Relaxed surfaces of HgGa2S4 (I-4)

Miller indices refer to the conventional cell with roughly a = 5.5 Å, c = 10.2 Å. A slab's termination, or an adsorbate's site, needn't be the most stable one. Unless it was free, the lattice is the bulk crystal's, which may come from another functional.

A (101) slab (6 Ga, 3 Hg and 12 S atoms), relaxed in r2SCAN+rVV10 with the first 7 atoms held:
21
Lattice="5.5442 0 0 -2.7721 5.8013 0 0 0 27.4201" pbc="T T F"
S 1.277 5.109 11.94
Hg 2.772 3.152 12.595
S 1.262 1.202 13.236
Ga 0 5.39 13.812
S -1.277 3.666 14.593
Ga 0 1.827 15.03
S 1.51 5.783 15.48
S 3.76 1.74 6.938
Hg -0.132 0.581 8.15
S 1.322 3.918 8.37
Ga 2.797 2.276 8.853
S 1.576 0.527 9.844
Ga 0.017 4.411 10.105
S 4.263 2.628 10.638
S 1.196 2.471 16.899
Hg 2.776 0.612 17.353
S -1.434 4.35 18.11
Ga -0.028 2.651 18.82
Ga 2.415 4.752 19.437
S 4.193 0.943 19.555
S 1.351 3.183 20.51

A (101) slab (6 Ga, 3 Hg and 12 S atoms), relaxed in r2SCAN+rVV10 with the first 9 atoms held:
21
Lattice="5.5442 0 0 -2.7721 5.8013 0 0 0 28.1098" pbc="T T F"
Hg 2.772 3.152 11.299
S 1.262 1.202 11.94
Ga 0 5.39 12.517
S -1.277 3.666 13.298
Ga 0 1.827 13.734
S 1.51 5.783 14.184
S 1.277 2.46 15.515
Hg 2.772 0.503 16.169
S -1.51 4.354 16.811
S 1.471 3.924 7.204
S 1.406 0.335 8.175
Ga 2.459 2.236 8.17
Ga -0.015 4.471 8.784
S -1.203 2.537 9.387
S 1.246 5.074 10.68
Ga -0.012 2.696 17.325
S 4.244 1.025 18.209
Ga 2.817 5.025 18.628
S 1.528 3.101 19.052
Hg -0.116 4.289 20.237
S -1.989 5.528 20.714

A (102) slab (12 Ga, 6 Hg and 24 S atoms), relaxed in r2SCAN+rVV10 with the first 14 atoms held:
42
Lattice="5.5442 0 0 0 15.061 0 0 0 23.8725" pbc="T T F"
S 4.282 1.557 10.822
Ga 0 3.449 10.993
Ga 0 7.214 10.993
S 4.034 8.927 10.969
Hg 0 10.979 10.993
S 4.049 13.043 11.007
S 4.267 5.33 11.175
S 1.51 7.046 12.698
S 1.262 14.416 12.845
Hg 2.772 1.408 12.869
S 1.277 3.471 12.883
Ga 2.772 8.938 12.869
Ga 2.772 12.703 12.869
S 1.495 10.819 13.051
S 4.572 9.43 6.584
S 4.131 5.838 6.787
S 3.704 1.846 7.02
S 4.176 12.998 7.265
Ga 5.188 7.545 7.572
Ga 5.352 11.16 7.626
Hg 5.437 0.487 7.817
Hg 3.036 5.3 8.867
S 1.599 11.03 8.953
Ga 2.816 1.763 9.059
S 1.281 3.464 9.101
S 1.235 7.538 9.137
Ga 2.813 12.99 9.082
S 1.562 14.866 9.384
S 4.111 4.804 14.581
S 4.156 12.534 14.64
Ga 0.036 2.95 14.739
Hg 5.461 6.891 14.655
S 4.096 9.028 14.776
Ga 5.523 14.333 14.778
S 4.219 1.199 14.934
Ga 2.445 4.786 15.995
Ga 2.551 8.681 16.329
S 1.313 3.057 16.593
S 1.24 14.501 16.604
S 1.566 6.704 16.768
Hg 1.748 12.25 16.787
S 1.668 10.065 17.684

A (103) slab (8 Ga, 4 Hg and 16 S atoms), relaxed in r2SCAN+rVV10 with the first 11 atoms held:
28
Lattice="5.5442 0 0 -2.7721 9.7536 0 0 0 25.2209" pbc="T T F"
Ga 0 2.663 10.499
S 4.267 4.474 11.039
Ga 0 6.358 11.223
S -1.51 8.043 11.529
Hg 2.772 0.299 11.947
S 1.277 2.321 12.357
S 1.51 5.865 12.864
Ga 2.772 7.689 13.395
S 1.495 9.5 13.935
Ga 0 1.63 14.12
S 4.034 3.316 14.426
S -1.492 5.804 6.811
S -1.041 9.37 7.337
Ga -0.398 7.319 7.9
S 1.337 2.987 8.636
Ga 2.559 1.116 8.661
Hg 3.065 4.959 8.857
S 1.206 7.007 9.415
S 4.358 0.77 9.92
Hg 0.033 5.187 14.894
S -1.442 7.358 15.229
S 1.402 1.167 15.82
Ga 2.773 2.884 16.334
Ga 2.598 6.778 16.772
S 1.545 4.815 16.865
Hg 4.63 0.492 17.925
S 4.043 2.736 18.135
S 1.893 7.952 18.421
